Relaxed surfaces of CrAl2Te4 (P-3m1)

Miller indices refer to the conventional cell with roughly a = 4.0 Å, c = 14.1 Å. A slab's termination, or an adsorbate's site, needn't be the most stable one. Unless it was free, the lattice is the bulk crystal's, which may come from another functional.

A (0001) slab (2 Al, 1 Cr and 4 Te atoms, net moment 4 μB), relaxed in r2SCAN+rVV10:
7
Lattice="4.155 0 0 -2.0775 3.5984 0 0 0 24.7523" pbc="T T F"
Te 2.078 1.199 7.139
Al 0 2.399 8.352
Te 0 2.399 10.913
Cr 0 0 12.376
Te 2.078 1.199 13.84
Al 2.078 1.199 16.401
Te 0 2.399 17.613
